Relaxed surfaces of Co3Ga2Sb (P4/nmm)

Miller indices refer to the conventional cell with roughly a = 4.1 Å, c = 10.1 Å. A slab's termination, or an adsorbate's site, needn't be the most stable one. Unless it was free, the lattice is the bulk crystal's, which may come from another functional.

A (001) slab (6 Co, 4 Ga and 2 Sb atoms), relaxed in r2SCAN:
12
Lattice="3.91 0 0 0 3.91 0 0 0 23.4589" pbc="T T F"
Sb 2.932 2.932 7.152
Co 2.932 0.977 8.752
Co 0.977 2.932 8.753
Ga 0.977 0.977 10.158
Ga 2.932 2.932 10.269
Co 2.932 0.977 11.729
Co 0.977 2.932 11.729
Ga 0.977 0.977 13.19
Ga 2.932 2.932 13.301
Co 2.932 0.977 14.706
Co 0.977 2.932 14.706
Sb 0.977 0.977 16.307
